Relaxed surfaces of Sc2CoRhGe2 (P21/m)

Miller indices refer to the conventional cell with roughly a = 6.5 Å, b = 4.0 Å, c = 7.2 Å, beta = 90.3°. A slab's termination, or an adsorbate's site, needn't be the most stable one. Unless it was free, the lattice is the bulk crystal's, which may come from another functional.

A (101) slab (12 Co, 24 Ge, 12 Rh and 24 Sc atoms), relaxed in r2SCAN:
72
Lattice="4.1111 0 0 0 19.1914 0 0 0 27.9486" pbc="T T F"
Ge 1.028 4.301 7.435
Ge 1.028 13.897 7.435
Sc 3.083 6.338 7.75
Sc 3.083 15.934 7.75
Sc 1.028 1.451 7.844
Sc 1.028 11.047 7.844
Ge 1.028 8.19 8.426
Co 3.083 9.198 8.406
Ge 1.028 17.785 8.426
Co 3.083 18.794 8.406
Rh 3.083 3.78 8.636
Rh 3.083 13.376 8.636
Rh 1.028 5.795 9.502
Rh 1.028 15.39 9.502
Ge 3.083 1.48 9.737
Ge 3.083 11.075 9.737
Co 1.028 0.37 10.166
Co 1.028 9.966 10.166
Sc 3.083 8.02 10.525
Sc 3.083 17.615 10.525
Sc 1.028 3.181 10.646
Sc 1.028 12.777 10.646
Ge 3.083 5.139 10.745
Ge 3.083 14.735 10.745
Ge 1.028 8.839 12.306
Ge 1.028 18.434 12.306
Sc 3.083 1.218 12.539
Sc 1.028 5.937 12.546
Sc 3.083 10.814 12.539
Sc 1.028 15.533 12.546
Co 3.083 4.009 12.88
Co 3.083 13.604 12.88
Ge 1.028 2.957 13.461
Rh 3.083 8.171 13.51
Ge 1.028 12.553 13.461
Rh 3.083 17.767 13.51
Rh 1.028 0.589 14.438
Rh 1.028 10.185 14.438
Ge 3.083 5.803 14.488
Ge 3.083 15.399 14.488
Co 1.028 4.752 15.068
Co 1.028 14.347 15.068
Sc 3.083 2.823 15.403
Sc 1.028 7.542 15.41
Sc 3.083 12.418 15.403
Sc 1.028 17.138 15.41
Ge 3.083 9.517 15.642
Ge 3.083 19.113 15.642
Ge 1.028 3.621 17.203
Ge 1.028 13.217 17.203
Sc 3.083 5.579 17.303
Sc 3.083 15.175 17.303
Sc 1.028 0.741 17.424
Sc 1.028 10.336 17.424
Co 3.083 8.39 17.783
Co 3.083 17.986 17.783
Ge 1.028 7.281 18.211
Ge 1.028 16.876 18.211
Rh 3.083 2.966 18.447
Rh 3.083 12.561 18.447
Rh 1.028 4.98 19.313
Rh 1.028 14.576 19.313
Ge 3.083 0.57 19.522
Co 1.028 9.158 19.542
Ge 3.083 10.166 19.522
Co 1.028 18.754 19.542
Sc 3.083 7.309 20.105
Sc 3.083 16.905 20.105
Sc 1.028 2.422 20.199
Sc 1.028 12.017 20.199
Ge 3.083 4.459 20.513
Ge 3.083 14.055 20.513

A (10-1) slab (12 Co, 24 Ge, 12 Rh and 24 Sc atoms), relaxed in r2SCAN:
72
Lattice="4.1111 0 0 0 19.5015 0 0 0 27.4884" pbc="T T F"
Ge 1.028 5.869 7.51
Ge 1.028 15.619 7.51
Sc 1.028 8.659 7.606
Sc 1.028 18.41 7.606
Sc 3.083 3.852 7.664
Sc 3.083 13.602 7.664
Rh 3.083 0.786 8.105
Rh 3.083 10.537 8.105
Ge 1.028 2.011 8.295
Ge 1.028 11.762 8.295
Co 3.083 6.329 8.52
Co 3.083 16.079 8.52
Co 1.028 4.237 9.314
Co 1.028 13.988 9.314
Ge 3.083 8.497 9.488
Ge 3.083 18.248 9.488
Rh 1.028 0.019 10.039
Rh 1.028 9.77 10.039
Ge 3.083 4.852 10.421
Sc 1.028 6.802 10.432
Ge 3.083 14.602 10.421
Sc 1.028 16.553 10.432
Sc 3.083 1.988 10.457
Sc 3.083 11.738 10.457
Sc 1.028 4.091 12.236
Sc 1.028 13.841 12.236
Ge 1.028 1.254 12.282
Sc 3.083 9.038 12.324
Ge 1.028 11.005 12.282
Sc 3.083 18.789 12.324
Rh 3.083 6.066 12.684
Rh 3.083 15.816 12.684
Co 3.083 1.858 13.295
Ge 1.028 7.323 13.282
Co 3.083 11.608 13.295
Ge 1.028 17.074 13.282
Ge 3.083 4.072 14.207
Co 1.028 9.537 14.194
Ge 3.083 13.823 14.207
Co 1.028 19.288 14.194
Rh 1.028 5.33 14.805
Rh 1.028 15.08 14.805
Ge 3.083 0.391 15.206
Sc 1.028 2.357 15.165
Ge 3.083 10.141 15.206
Sc 1.028 12.108 15.165
Sc 3.083 7.305 15.252
Sc 3.083 17.055 15.252
Sc 1.028 9.407 17.032
Sc 1.028 19.158 17.032
Sc 3.083 4.593 17.057
Ge 1.028 6.543 17.067
Sc 3.083 14.344 17.057
Ge 1.028 16.294 17.067
Rh 3.083 1.625 17.45
Rh 3.083 11.376 17.45
Ge 1.028 2.898 18
Ge 1.028 12.649 18
Co 3.083 7.158 18.174
Co 3.083 16.909 18.174
Co 1.028 5.066 18.969
Co 1.028 14.817 18.969
Ge 3.083 9.384 19.193
Ge 3.083 19.135 19.193
Rh 1.028 0.859 19.383
Rh 1.028 10.609 19.383
Sc 1.028 7.543 19.824
Sc 1.028 17.294 19.824
Sc 3.083 2.736 19.882
Sc 3.083 12.487 19.882
Ge 3.083 5.527 19.978
Ge 3.083 15.277 19.978

A (100) slab (8 Co, 16 Ge, 8 Rh and 16 Sc atoms), relaxed in r2SCAN:
48
Lattice="4.1111 0 0 0 14.2544 0 0 0 27.8855" pbc="T T F"
Sc 3.083 5.344 7.693
Sc 3.083 12.471 7.693
Ge 3.083 2.61 8.651
Rh 1.028 4.098 8.681
Ge 3.083 9.737 8.651
Rh 1.028 11.225 8.681
Ge 1.028 6.554 9.228
Ge 1.028 13.681 9.228
Co 3.083 0.459 9.651
Co 3.083 7.586 9.651
Sc 1.028 2.1 10.569
Sc 1.028 9.227 10.569
Sc 3.083 5.045 10.703
Sc 3.083 12.172 10.703
Co 1.028 6.675 11.684
Co 1.028 13.802 11.684
Ge 3.083 0.708 12.029
Ge 3.083 7.835 12.029
Ge 1.028 4.405 12.506
Ge 1.028 11.532 12.506
Rh 3.083 3.109 12.917
Rh 3.083 10.236 12.917
Sc 1.028 1.296 13.86
Sc 1.028 8.424 13.86
Sc 3.083 5.726 14.026
Sc 3.083 12.853 14.026
Rh 1.028 3.913 14.968
Rh 1.028 11.04 14.968
Ge 3.083 2.617 15.379
Ge 3.083 9.744 15.379
Ge 1.028 6.314 15.856
Ge 1.028 13.441 15.856
Co 3.083 0.347 16.201
Co 3.083 7.475 16.201
Sc 1.028 1.977 17.183
Sc 1.028 9.105 17.183
Sc 3.083 4.922 17.317
Sc 3.083 12.049 17.317
Co 1.028 6.563 18.235
Co 1.028 13.69 18.235
Ge 3.083 0.468 18.657
Ge 3.083 7.595 18.657
Rh 3.083 2.924 19.204
Ge 1.028 4.412 19.234
Rh 3.083 10.051 19.204
Ge 1.028 11.539 19.234
Sc 1.028 1.678 20.192
Sc 1.028 8.805 20.192

A (201) slab (8 Co, 16 Ge, 8 Rh and 16 Sc atoms), relaxed in r2SCAN:
48
Lattice="4.1111 0 0 0 15.5875 0 0 0 26.1079" pbc="T T F"
Ge 1.028 14.596 7.474
Sc 1.028 1.816 7.898
Co 3.083 15.539 7.869
Sc 1.028 9.105 8.121
Rh 1.028 12.103 8.097
Ge 1.028 4.652 8.396
Ge 3.083 10.804 8.466
Sc 3.083 6.456 9.223
Rh 3.083 3.731 9.343
Sc 3.083 13.633 9.35
Ge 3.083 1.233 9.739
Co 1.028 0.1 9.783
Co 3.083 9.058 10.172
Sc 1.028 11.139 10.544
Ge 1.028 7.869 10.566
Rh 1.028 5.332 10.836
Sc 1.028 2.514 11.115
Ge 1.028 13.92 11.37
Ge 3.083 4.355 11.786
Sc 3.083 0.097 12.311
Ge 3.083 10.303 12.336
Rh 3.083 12.88 12.272
Sc 3.083 7.224 12.369
Co 1.028 9.138 12.612
Co 3.083 2.628 13.496
Sc 1.028 4.542 13.738
Ge 1.028 1.463 13.77
Sc 1.028 11.669 13.795
Rh 1.028 14.474 13.834
Ge 1.028 7.41 14.321
Ge 3.083 13.433 14.736
Sc 3.083 9.252 14.991
Rh 3.083 6.434 15.271
Ge 3.083 3.897 15.54
Sc 3.083 0.628 15.563
Co 1.028 2.708 15.935
Co 3.083 11.666 16.322
Ge 1.028 10.533 16.367
Rh 1.028 8.034 16.765
Sc 1.028 13.72 16.756
Sc 1.028 5.31 16.885
Ge 1.028 0.961 17.64
Ge 3.083 7.113 17.712
Sc 3.083 2.661 17.987
Rh 3.083 15.251 18.01
Sc 3.083 9.95 18.207
Co 1.028 11.815 18.236
Ge 3.083 12.758 18.631
